Relaxed structures from a DFT study of interstitial He at the coherent twin boundary on (111) in GaSb (F-43m)

They can include metastable forms and reference structures, such as a clean host or a free molecule. Learned potentials proposed many of the starting structures, and made any amorphous part.

A guest at one site (Ga120HeSb120), relaxed in r2SCAN:
241
Lattice="13.009 -7.5107 0 0 15.0215 0 0 0 35.4334" pbc="T T T"
Sb 6.509 -3.757 2.639
Sb 10.847 -3.758 2.641
Sb 0.005 -0.001 2.64
Sb 4.341 -0.001 2.641
Sb 8.673 0 2.636
Sb 2.172 3.754 2.644
Sb 6.508 3.753 2.641
Sb 10.845 3.753 2.639
Sb 0.006 7.508 2.641
Sb 4.34 7.508 2.64
Sb 8.681 7.511 2.636
Sb 2.173 11.259 2.636
Ga 8.678 -5.008 3.524
Ga 6.508 -1.254 3.524
Ga 10.842 -1.251 3.514
Ga 0.006 2.502 3.531
Ga 4.34 2.502 3.532
Ga 8.678 2.503 3.524
Ga 2.174 6.257 3.532
Ga 6.514 6.26 3.515
Ga 10.847 6.257 3.524
Ga 0.004 10.012 3.524
Ga 4.343 10.012 3.524
Ga 2.173 13.763 3.515
Sb 8.681 -5.008 6.178
Sb 6.507 -1.255 6.177
Sb 10.827 -1.243 6.166
Sb 0.008 2.501 6.185
Sb 4.342 2.501 6.185
Sb 8.677 2.504 6.177
Sb 2.174 6.254 6.185
Sb 6.53 6.267 6.166
Sb 10.851 6.256 6.178
Sb 0.005 10.008 6.178
Sb 4.344 10.008 6.178
Sb 2.174 13.745 6.166
Ga 10.849 -6.261 7.066
Ga 8.673 -2.505 7.067
Ga 12.983 -2.487 7.061
Ga 2.175 1.212 7.063
Ga 6.511 1.249 7.066
Ga 10.844 1.254 7.067
Ga 4.375 5.022 7.063
Ga 8.686 5.006 7.067
Ga 2.175 8.758 7.066
Ga 6.515 8.764 7.068
Ga 0.005 12.509 7.068
Ga 4.345 12.509 7.067
He 2.176 3.752 8.261
Sb 10.847 -6.262 9.739
Sb 8.674 -2.505 9.74
Sb 12.985 -2.49 9.746
Sb 2.174 1.212 9.747
Sb 6.509 1.249 9.738
Sb 10.842 1.251 9.74
Sb 4.374 5.022 9.747
Sb 8.685 5.005 9.74
Sb 2.173 8.758 9.739
Sb 6.514 8.762 9.74
Sb 0.005 12.509 9.74
Sb 4.344 12.509 9.74
Ga 8.68 -5.008 10.628
Ga 6.507 -1.254 10.628
Ga 10.828 -1.245 10.641
Ga 0.01 2.501 10.617
Ga 4.337 2.502 10.617
Ga 8.675 2.501 10.628
Ga 2.175 6.25 10.617
Ga 6.531 6.266 10.642
Ga 10.85 6.257 10.628
Ga 0.004 10.007 10.628
Ga 4.342 10.006 10.628
Ga 2.175 13.742 10.642
Sb 8.678 -5.009 13.28
Sb 6.508 -1.254 13.28
Sb 10.841 -1.251 13.289
Sb 0.006 2.502 13.272
Sb 4.34 2.502 13.272
Sb 8.677 2.502 13.28
Sb 2.173 6.256 13.272
Sb 6.514 6.26 13.29
Sb 10.846 6.257 13.28
Sb 0.004 10.011 13.28
Sb 4.341 10.011 13.28
Sb 2.173 13.762 13.29
Ga 6.509 -3.758 14.164
Ga 10.847 -3.759 14.162
Ga 0.004 0 14.163
Ga 4.34 0 14.163
Ga 8.672 0 14.168
Ga 2.172 3.753 14.16
Ga 6.507 3.752 14.163
Ga 10.845 3.753 14.164
Ga 0.006 7.508 14.162
Ga 4.338 7.508 14.163
Ga 8.681 7.511 14.169
Ga 2.172 11.259 14.169
Sb 6.508 -3.757 16.819
Sb 10.846 -3.758 16.818
Sb 0.004 -0.001 16.818
Sb 4.34 -0.001 16.818
Sb 8.675 -0.001 16.822
Sb 2.172 3.753 16.816
Sb 6.508 3.753 16.818
Sb 10.845 3.753 16.819
Sb 0.005 7.508 16.818
Sb 4.34 7.508 16.818
Sb 8.679 7.51 16.823
Sb 2.172 11.262 16.823
Ga 10.846 -6.26 17.706
Ga 4.34 -2.505 17.703
Ga 8.676 -2.506 17.703
Ga 10.845 1.249 17.703
Ga 2.172 1.25 17.702
Ga 6.507 1.25 17.705
Ga 0.004 5.005 17.702
Ga 4.339 5.004 17.702
Ga 8.675 5.005 17.703
Ga 2.172 8.758 17.706
Ga 6.507 8.76 17.703
Ga 0.003 12.516 17.703
Sb 10.845 -6.26 20.36
Sb 4.34 -2.505 20.358
Sb 8.677 -2.506 20.358
Sb 10.845 1.25 20.358
Sb 2.172 1.25 20.358
Sb 6.508 1.25 20.36
Sb 0.004 5.005 20.357
Sb 4.34 5.005 20.358
Sb 8.676 5.005 20.358
Sb 2.172 8.76 20.36
Sb 6.508 8.761 20.358
Sb 0.004 12.516 20.358
Ga 8.676 -5.009 21.242
Ga 2.171 -1.254 21.242
Ga 6.508 -1.254 21.242
Ga 10.844 -1.254 21.242
Ga 0.004 2.502 21.243
Ga 4.339 2.502 21.243
Ga 8.676 2.501 21.242
Ga 2.171 6.256 21.243
Ga 6.507 6.257 21.242
Ga 10.844 6.257 21.242
Ga 0.003 10.012 21.242
Ga 4.34 10.012 21.242
Sb 8.676 -5.009 23.895
Sb 2.172 -1.254 23.895
Sb 6.508 -1.254 23.895
Sb 10.845 -1.254 23.895
Sb 0.004 2.502 23.896
Sb 4.34 2.502 23.896
Sb 8.676 2.502 23.895
Sb 2.172 6.257 23.896
Sb 6.508 6.257 23.895
Sb 10.844 6.257 23.895
Sb 0.004 10.013 23.895
Sb 4.34 10.013 23.895
Ga 6.507 -3.758 24.784
Ga 10.844 -3.758 24.784
Ga 0.003 -0.002 24.784
Ga 4.339 -0.002 24.784
Ga 8.676 -0.002 24.784
Ga 2.171 3.753 24.784
Ga 6.508 3.753 24.784
Ga 10.844 3.753 24.784
Ga 0.003 7.508 24.784
Ga 4.339 7.509 24.784
Ga 8.675 7.508 24.784
Ga 2.171 11.264 24.784
Sb 6.509 -3.757 27.456
Sb 10.845 -3.757 27.456
Sb 0.004 -0.002 27.456
Sb 4.341 -0.002 27.456
Sb 8.677 -0.002 27.456
Sb 2.173 3.754 27.456
Sb 6.509 3.754 27.456
Sb 10.845 3.754 27.456
Sb 0.004 7.509 27.456
Sb 4.341 7.509 27.456
Sb 8.677 7.509 27.456
Sb 2.173 11.265 27.456
Ga 8.678 -5.008 28.344
Ga 2.173 -1.253 28.344
Ga 6.51 -1.253 28.344
Ga 10.846 -1.253 28.344
Ga 0.005 2.503 28.344
Ga 4.341 2.502 28.344
Ga 8.678 2.502 28.344
Ga 2.173 6.258 28.344
Ga 6.509 6.258 28.344
Ga 10.846 6.258 28.344
Ga 0.005 10.013 28.344
Ga 4.341 10.013 28.344
Sb 8.677 -5.009 30.996
Sb 2.172 -1.253 30.996
Sb 6.509 -1.254 30.996
Sb 10.845 -1.254 30.996
Sb 0.005 2.502 30.995
Sb 4.34 2.502 30.995
Sb 8.677 2.501 30.996
Sb 2.172 6.256 30.995
Sb 6.508 6.257 30.996
Sb 10.845 6.257 30.996
Sb 0.004 10.012 30.996
Sb 4.34 10.013 30.996
Ga 10.846 -6.26 31.878
Ga 4.341 -2.505 31.88
Ga 8.677 -2.505 31.88
Ga 10.846 1.25 31.88
Ga 2.173 1.25 31.88
Ga 6.509 1.25 31.878
Ga 0.005 5.005 31.88
Ga 4.341 5.005 31.88
Ga 8.677 5.005 31.88
Ga 2.173 8.76 31.878
Ga 6.509 8.761 31.879
Ga 0.005 12.516 31.879
Sb 10.846 -6.26 34.532
Sb 4.34 -2.505 34.534
Sb 8.677 -2.506 34.535
Sb 10.845 1.25 34.535
Sb 2.172 1.25 34.535
Sb 6.508 1.25 34.532
Sb 0.005 5.005 34.535
Sb 4.34 5.005 34.535
Sb 8.676 5.005 34.534
Sb 2.172 8.759 34.532
Sb 6.509 8.76 34.534
Sb 0.004 12.516 34.534
Ga 6.509 -3.757 35.418
Ga 10.846 -3.757 35.419
Ga 0.005 -0.001 35.419
Ga 4.341 -0.001 35.419
Ga 8.676 -0.001 35.416
Ga 2.173 3.754 35.422
Ga 6.509 3.753 35.419
Ga 10.846 3.754 35.418
Ga 0.005 7.509 35.419
Ga 4.341 7.509 35.419
Ga 8.679 7.51 35.416
Ga 2.173 11.262 35.416

A guest at one site (Ga120HeSb120), relaxed in r2SCAN:
241
Lattice="13.009 -7.5107 0 0 15.0215 0 0 0 35.4334" pbc="T T T"
He 2.168 1.252 1.755
Sb 10.843 -3.756 2.642
Sb 8.684 -0.002 2.64
Sb 13.006 0.01 2.639
Sb 10.834 3.748 2.639
Sb 6.504 3.755 2.642
Sb 4.341 7.521 2.639
Sb 8.663 7.509 2.639
Sb 2.169 11.268 2.642
Sb 6.512 11.259 2.639
Sb 4.384 -0.027 2.659
Sb 2.169 3.81 2.659
Sb 12.963 7.484 2.659
Ga 8.678 -5.011 3.526
Ga 6.541 -1.272 3.54
Ga 10.848 -1.253 3.526
Ga 2.17 -1.25 3.525
Ga 0.002 2.503 3.525
Ga 4.336 2.503 3.525
Ga 8.669 2.5 3.526
Ga 10.806 6.239 3.54
Ga 2.169 6.301 3.54
Ga 6.5 6.258 3.526
Ga -0.001 10.021 3.526
Ga 4.339 10.021 3.526
Sb 8.674 -5.008 6.18
Sb 2.169 -1.253 6.179
Sb 6.511 -1.255 6.189
Sb 10.843 -1.252 6.18
Sb 0 2.504 6.179
Sb 4.338 2.504 6.179
Sb 8.673 2.503 6.18
Sb 2.169 6.266 6.189
Sb 6.504 6.259 6.18
Sb 10.835 6.256 6.189
Sb 0 10.015 6.18
Sb 4.338 10.015 6.18
Ga 10.842 -6.258 7.069
Ga 4.337 -2.503 7.069
Ga 8.679 -2.506 7.074
Ga 2.169 1.252 7.066
Ga 6.506 1.252 7.069
Ga 10.842 1.252 7.069
Ga 0.001 5.007 7.069
Ga 4.338 5.007 7.069
Ga 8.669 5.005 7.074
Ga 2.169 8.769 7.074
Ga 6.506 8.763 7.069
Ga 0.001 12.518 7.069
Sb 10.841 -6.26 9.741
Sb 4.337 -2.504 9.741
Sb 8.675 -2.505 9.744
Sb 2.168 1.252 9.739
Sb 6.504 1.251 9.741
Sb 10.841 1.252 9.741
Sb 0 5.007 9.741
Sb 4.336 5.007 9.741
Sb 8.67 5.006 9.744
Sb 2.168 8.765 9.744
Sb 6.504 8.762 9.741
Sb -0.001 12.518 9.741
Ga 2.167 -1.252 10.628
Ga 6.505 -1.253 10.629
Ga 10.842 -1.252 10.63
Ga 0 2.503 10.628
Ga 4.335 2.503 10.628
Ga 8.671 2.502 10.63
Ga 13.007 2.504 10.63
Ga 2.167 6.259 10.628
Ga 6.502 6.259 10.63
Ga 10.839 6.258 10.628
Ga 4.337 10.015 10.63
Ga 8.672 10.012 10.63
Sb 8.673 -5.007 13.281
Sb 2.169 -1.251 13.28
Sb 6.505 -1.251 13.28
Sb 10.842 -1.251 13.281
Sb 0 2.504 13.28
Sb 4.337 2.504 13.28
Sb 8.673 2.504 13.281
Sb 2.169 6.26 13.28
Sb 6.504 6.26 13.281
Sb 10.841 6.259 13.28
Sb 0 10.015 13.281
Sb 4.337 10.015 13.281
Ga 6.505 -3.755 14.164
Ga 10.841 -3.755 14.163
Ga 0 0 14.163
Ga 4.336 0 14.163
Ga 8.673 0 14.164
Ga 2.168 3.756 14.163
Ga 6.504 3.755 14.163
Ga 10.84 3.756 14.164
Ga 0 7.511 14.164
Ga 4.336 7.511 14.164
Ga 8.673 7.51 14.164
Ga 2.168 11.267 14.163
Sb 6.505 -3.755 16.818
Sb 10.841 -3.755 16.818
Sb 0 0.001 16.818
Sb 4.336 0.001 16.818
Sb 8.673 0 16.818
Sb 2.168 3.756 16.818
Sb 6.504 3.756 16.818
Sb 10.841 3.756 16.818
Sb 0 7.511 16.818
Sb 4.336 7.511 16.818
Sb 8.673 7.511 16.818
Sb 2.168 11.267 16.818
Ga 10.841 -6.259 17.702
Ga 4.336 -2.503 17.702
Ga 8.673 -2.503 17.702
Ga 2.168 1.252 17.702
Ga 6.504 1.252 17.702
Ga 10.84 1.252 17.701
Ga 0 5.007 17.702
Ga 4.336 5.007 17.702
Ga 8.672 5.007 17.702
Ga 2.168 8.763 17.702
Ga 6.504 8.763 17.701
Ga 0 12.518 17.702
Sb 10.841 -6.258 20.356
Sb 4.336 -2.503 20.356
Sb 8.673 -2.503 20.356
Sb 2.168 1.253 20.356
Sb 6.504 1.253 20.356
Sb 10.841 1.253 20.355
Sb 0 5.008 20.356
Sb 4.336 5.008 20.356
Sb 8.672 5.008 20.356
Sb 2.168 8.764 20.356
Sb 6.504 8.763 20.355
Sb 0 12.519 20.356
Ga 8.672 -5.007 21.239
Ga 2.168 -1.251 21.24
Ga 6.504 -1.251 21.24
Ga 10.84 -1.251 21.239
Ga -0.001 2.504 21.24
Ga 4.336 2.504 21.24
Ga 8.672 2.504 21.239
Ga 2.168 6.26 21.24
Ga 6.504 6.26 21.239
Ga 10.84 6.259 21.24
Ga -0.001 10.015 21.239
Ga 4.336 10.015 21.239
Sb 8.672 -5.006 23.892
Sb 2.168 -1.251 23.893
Sb 6.505 -1.251 23.893
Sb 10.841 -1.25 23.892
Sb 0 2.505 23.893
Sb 4.337 2.505 23.893
Sb 8.673 2.504 23.892
Sb 2.168 6.26 23.892
Sb 6.505 6.261 23.892
Sb 10.841 6.26 23.892
Sb -0.001 10.015 23.892
Sb 4.337 10.015 23.892
Ga 6.504 -3.755 24.781
Ga 10.839 -3.754 24.779
Ga -0.001 0 24.781
Ga 4.336 0 24.781
Ga 8.672 0.001 24.781
Ga 2.168 3.756 24.78
Ga 6.505 3.757 24.779
Ga 10.84 3.756 24.781
Ga -0.001 7.511 24.781
Ga 4.336 7.511 24.781
Ga 8.672 7.511 24.781
Ga 2.168 11.265 24.779
Sb 10.839 -3.752 27.45
Sb 6.508 3.758 27.45
Sb 2.169 11.264 27.45
Sb 6.505 -3.754 27.453
Sb 0 0.001 27.452
Sb 4.337 0.001 27.452
Sb 8.673 0.002 27.453
Sb 2.169 3.757 27.452
Sb 10.842 3.757 27.453
Sb 0 7.512 27.453
Sb 4.337 7.512 27.453
Sb 8.674 7.513 27.453
Ga 8.673 -5.005 28.341
Ga 13.007 -5.003 28.334
Ga 2.169 -1.254 28.334
Ga 6.506 -1.25 28.342
Ga 10.842 -1.25 28.341
Ga 4.341 2.507 28.334
Ga 8.675 2.506 28.341
Ga 2.169 6.261 28.342
Ga 6.506 6.261 28.341
Ga 10.842 6.261 28.342
Ga 0.001 10.016 28.341
Ga 4.338 10.015 28.341
Sb 8.672 -5.006 30.993
Sb 13.002 -5.002 30.984
Sb 6.505 -1.251 30.994
Sb 10.84 -1.251 30.993
Sb 4.343 2.508 30.984
Sb 8.673 2.505 30.993
Sb 2.168 6.26 30.993
Sb 6.505 6.26 30.993
Sb 10.841 6.26 30.994
Sb 0 10.015 30.993
Sb 4.336 10.015 30.993
Sb 2.168 13.763 30.984
Ga 2.169 1.253 31.833
Ga 10.84 -6.258 31.878
Ga 4.338 -2.503 31.878
Ga 8.673 -2.502 31.878
Ga 6.507 1.253 31.878
Ga 10.841 1.253 31.878
Ga 0 5.01 31.878
Ga 4.337 5.01 31.878
Ga 8.673 5.008 31.878
Ga 2.169 8.764 31.878
Ga 6.505 8.764 31.878
Ga 0 12.518 31.878
Sb 10.841 -6.26 34.532
Sb 4.338 -2.503 34.533
Sb 8.675 -2.504 34.533
Sb 2.169 1.252 34.476
Sb 6.505 1.251 34.533
Sb 10.841 1.252 34.533
Sb 0.002 5.009 34.533
Sb 4.336 5.009 34.532
Sb 8.671 5.007 34.533
Sb 2.169 8.765 34.533
Sb 6.505 8.763 34.533
Sb -0.001 12.519 34.532
Ga 6.507 -3.754 35.416
Ga 10.843 -3.755 35.419
Ga 0.001 0.001 35.418
Ga 4.337 0.001 35.418
Ga 8.674 0 35.417
Ga 2.169 3.756 35.418
Ga 6.504 3.755 35.419
Ga 10.841 3.757 35.416
Ga 0.002 7.512 35.416
Ga 4.337 7.513 35.416
Ga 8.673 7.511 35.416
Ga 2.169 11.269 35.419

A guest at one site (Ga120HeSb120), relaxed in r2SCAN:
241
Lattice="13.009 -7.5107 0 0 15.0215 0 0 0 35.4334" pbc="T T T"
Sb 6.505 -3.755 2.639
Sb 10.842 -3.755 2.639
Sb 0.001 0.001 2.639
Sb 4.337 0.001 2.64
Sb 8.673 0 2.638
Sb 2.169 3.756 2.639
Sb 6.505 3.756 2.639
Sb 10.841 3.756 2.638
Sb 0.001 7.511 2.638
Sb 4.337 7.511 2.638
Sb 8.673 7.511 2.638
Sb 2.169 11.267 2.639
Ga 8.674 -5.007 3.522
Ga 2.169 -1.251 3.524
Ga 6.506 -1.251 3.523
Ga 10.842 -1.251 3.522
Ga 0.001 2.504 3.524
Ga 4.337 2.504 3.524
Ga 8.674 2.504 3.522
Ga 2.169 6.26 3.523
Ga 6.505 6.26 3.522
Ga 10.842 6.26 3.522
Ga 0.001 10.015 3.522
Ga 4.338 10.015 3.522
Sb 8.673 -5.007 6.175
Sb 2.168 -1.251 6.177
Sb 6.505 -1.252 6.176
Sb 10.841 -1.251 6.174
Sb 0.001 2.504 6.177
Sb 4.336 2.504 6.177
Sb 8.673 2.503 6.174
Sb 2.168 6.26 6.175
Sb 6.504 6.26 6.174
Sb 10.84 6.259 6.175
Sb 0 10.015 6.174
Sb 4.337 10.015 6.175
Ga 10.841 -6.259 7.063
Ga 4.338 -2.503 7.063
Ga 8.675 -2.504 7.062
Ga 2.169 1.253 7.068
Ga 6.506 1.252 7.063
Ga 10.842 1.253 7.064
Ga 0.001 5.008 7.063
Ga 4.337 5.008 7.063
Ga 8.672 5.007 7.062
Ga 2.169 8.765 7.062
Ga 6.505 8.763 7.064
Ga 0 12.519 7.064
Sb 10.839 -6.26 9.735
Sb 4.337 -2.504 9.735
Sb 8.676 -2.506 9.734
Sb 2.167 1.251 9.74
Sb 6.505 1.251 9.735
Sb 10.84 1.252 9.736
Sb 0 5.008 9.735
Sb 4.336 5.008 9.735
Sb 8.669 5.005 9.733
Sb 13.008 5.007 9.735
Sb 2.168 8.767 9.733
Sb 6.504 8.762 9.736
Ga 13.005 -5.006 10.624
Ga 6.507 -1.254 10.617
Ga 10.841 -1.252 10.625
Ga 4.337 2.504 10.624
Ga 8.672 2.502 10.625
Ga 13.007 2.503 10.625
Ga 2.167 6.263 10.617
Ga 6.502 6.259 10.625
Ga 10.836 6.256 10.617
Ga 4.336 10.014 10.625
Ga 8.671 10.012 10.625
Ga 2.167 13.766 10.624
Sb 13.003 -5.004 13.273
Sb 6.527 -1.264 13.269
Sb 10.844 -1.251 13.277
Sb 4.342 2.507 13.273
Sb 8.671 2.501 13.277
Sb 13.008 2.506 13.277
Sb 10.819 6.246 13.268
Sb 2.168 6.285 13.268
Sb 6.502 6.259 13.277
Sb 4.338 10.017 13.278
Sb 8.674 10.012 13.277
Sb 2.168 13.763 13.273
Ga 4.369 -0.019 14.15
Ga 2.168 3.793 14.149
Ga 12.975 7.491 14.149
Ga 10.84 -3.755 14.161
Ga 8.679 0 14.164
Ga 13.005 0.006 14.164
Ga 10.837 3.749 14.164
Ga 6.505 3.756 14.16
Ga 4.34 7.517 14.164
Ga 8.665 7.511 14.164
Ga 2.168 11.265 14.161
Ga 6.508 11.26 14.164
He 2.168 1.252 15.048
Sb 6.506 -3.756 16.819
Sb 10.843 -3.757 16.817
Sb 4.343 -0.004 16.823
Sb 8.675 -0.001 16.819
Sb 2.168 3.763 16.823
Sb 6.502 3.754 16.817
Sb 10.839 3.754 16.818
Sb 0 7.513 16.819
Sb 4.336 7.513 16.819
Sb 8.671 7.509 16.819
Sb 13.003 7.507 16.823
Sb 2.168 11.269 16.817
Ga 4.338 -2.505 17.705
Ga 8.675 -2.506 17.702
Ga 6.506 1.25 17.704
Ga 2.168 1.251 17.744
Ga 10.841 1.252 17.703
Ga 0 5.01 17.705
Ga 4.335 5.01 17.705
Ga 8.669 5.005 17.702
Ga 13.006 5.006 17.705
Ga 2.168 8.766 17.702
Ga 6.504 8.762 17.703
Ga 10.838 8.76 17.705
Sb 10.839 -6.259 20.36
Sb 4.337 -2.505 20.36
Sb 8.673 -2.504 20.358
Sb 2.168 1.252 20.386
Sb 6.506 1.252 20.359
Sb 10.841 1.252 20.358
Sb -0.001 5.008 20.36
Sb 4.338 5.008 20.36
Sb 8.673 5.007 20.357
Sb 2.168 8.762 20.357
Sb 6.505 8.763 20.358
Sb 0 12.516 20.36
Ga 8.671 -5.007 21.243
Ga 13.003 -5.004 21.249
Ga 6.504 -1.252 21.243
Ga 10.839 -1.252 21.243
Ga 4.342 2.506 21.249
Ga 8.673 2.504 21.243
Ga 2.168 6.259 21.242
Ga 6.505 6.259 21.243
Ga 10.84 6.259 21.242
Ga 0 10.013 21.243
Ga 4.336 10.013 21.244
Ga 2.168 13.763 21.249
Sb 8.673 -5.007 23.897
Sb 13.007 -5.006 23.901
Sb 6.505 -1.252 23.896
Sb 10.841 -1.251 23.896
Sb 4.339 2.505 23.9
Sb 8.674 2.504 23.896
Sb 2.169 6.259 23.896
Sb 6.506 6.259 23.896
Sb 10.841 6.259 23.896
Sb 0.001 10.014 23.897
Sb 4.337 10.014 23.897
Sb 2.169 13.767 23.901
Ga 6.504 -3.756 24.785
Ga 10.839 -3.754 24.787
Ga -0.001 -0.001 24.785
Ga 4.337 -0.001 24.785
Ga 8.672 0 24.785
Ga 2.168 3.756 24.785
Ga 6.507 3.756 24.787
Ga 10.841 3.755 24.785
Ga 0 7.51 24.785
Ga 4.336 7.51 24.785
Ga 8.673 7.511 24.785
Ga 2.168 11.263 24.787
Sb 6.505 -3.755 27.457
Sb 10.841 -3.754 27.458
Sb 0.001 0.001 27.457
Sb 4.338 0 27.457
Sb 8.674 0.001 27.457
Sb 2.169 3.756 27.457
Sb 6.506 3.756 27.458
Sb 10.842 3.756 27.457
Sb 0.001 7.511 27.457
Sb 4.338 7.511 27.457
Sb 8.674 7.512 27.457
Sb 2.169 11.266 27.458
Ga 8.674 -5.006 28.345
Ga 2.17 -1.251 28.345
Ga 6.506 -1.251 28.345
Ga 10.842 -1.25 28.345
Ga 0.002 2.505 28.345
Ga 4.338 2.505 28.344
Ga 8.675 2.505 28.345
Ga 2.17 6.26 28.345
Ga 6.507 6.26 28.345
Ga 10.843 6.26 28.345
Ga 0.002 10.015 28.345
Ga 4.339 10.015 28.345
Sb 8.673 -5.007 30.997
Sb 2.169 -1.251 30.996
Sb 6.505 -1.252 30.996
Sb 10.841 -1.251 30.996
Sb 0.001 2.504 30.996
Sb 4.337 2.504 30.996
Sb 8.673 2.504 30.996
Sb 2.169 6.259 30.996
Sb 6.505 6.26 30.996
Sb 10.841 6.259 30.996
Sb 0 10.015 30.996
Sb 4.337 10.015 30.997
Ga 10.842 -6.258 31.879
Ga 4.337 -2.503 31.88
Ga 8.674 -2.503 31.88
Ga 2.169 1.252 31.88
Ga 6.506 1.252 31.879
Ga 10.842 1.252 31.88
Ga 0.001 5.008 31.879
Ga 4.337 5.008 31.879
Ga 8.674 5.008 31.879
Ga 2.169 8.763 31.879
Ga 6.506 8.763 31.88
Ga 0.001 12.519 31.879
Sb 10.842 -6.259 34.534
Sb 4.337 -2.503 34.534
Sb 8.674 -2.503 34.534
Sb 2.169 1.252 34.534
Sb 6.505 1.252 34.534
Sb 10.841 1.252 34.534
Sb 0.001 5.008 34.534
Sb 4.337 5.008 34.534
Sb 8.673 5.008 34.534
Sb 2.169 8.763 34.534
Sb 6.505 8.763 34.534
Sb 0.001 12.518 34.534
Ga 6.506 -3.754 35.418
Ga 10.842 -3.755 35.418
Ga 0.001 0.001 35.418
Ga 4.337 0.001 35.418
Ga 8.674 0.001 35.418
Ga 2.169 3.756 35.418
Ga 6.505 3.756 35.418
Ga 10.842 3.756 35.417
Ga 0.001 7.512 35.418
Ga 4.337 7.512 35.418
Ga 8.674 7.511 35.418
Ga 2.169 11.267 35.418
